Relaxed crystal structures

V8C6Se (Immm), no spin, relaxed in r2SCAN:
{"group": "Immm", "cell": {"a": 6.138, "b": 8.572, "c": 5.972}, "sites": [["Se", "2a", 0, 0, 0], ["V", "8m", 0.2885, 0, 0.2561], ["V", "4g", 0, 0.2778, 0], ["V", "4h", 0, 0.2619, 0.5], ["C", "2b", 0, 0.5, 0.5], ["C", "2d", 0.5, 0, 0.5], ["C", "8k", 0.25, 0.25, 0.25]]}

V8C6Br (Immm), no spin, relaxed in r2SCAN:
{"group": "Immm", "cell": {"a": 6.143, "b": 8.573, "c": 6.018}, "sites": [["Br", "2a", 0, 0, 0], ["V", "8m", 0.2915, 0, 0.2588], ["V", "4g", 0, 0.2796, 0], ["V", "4h", 0, 0.2623, 0.5], ["C", "2b", 0, 0.5, 0.5], ["C", "2d", 0.5, 0, 0.5], ["C", "8k", 0.25, 0.25, 0.25]]}

NeV8C6 (Immm), no spin, relaxed in r2SCAN:
{"group": "Immm", "cell": {"a": 5.979, "b": 8.403, "c": 5.997}, "sites": [["Ne", "2a", 0, 0, 0], ["V", "8m", 0.2847, 0, 0.2632], ["V", "4g", 0, 0.275, 0], ["V", "4h", 0, 0.2594, 0.5], ["C", "2b", 0, 0.5, 0.5], ["C", "2d", 0.5, 0, 0.5], ["C", "8k", 0.25, 0.25, 0.25]]}

V4C3 (Cmmm), relaxed in revTPSS:
{"group": "Cmmm", "cell": {"a": 5.739, "b": 8.224, "c": 2.903}, "sites": [["V", "4g", 0.2566, 0, 0], ["V", "4j", 0, 0.2574, 0.5], ["C", "2c", 0.5, 0, 0.5], ["C", "4e", 0.25, 0.25, 0]]}
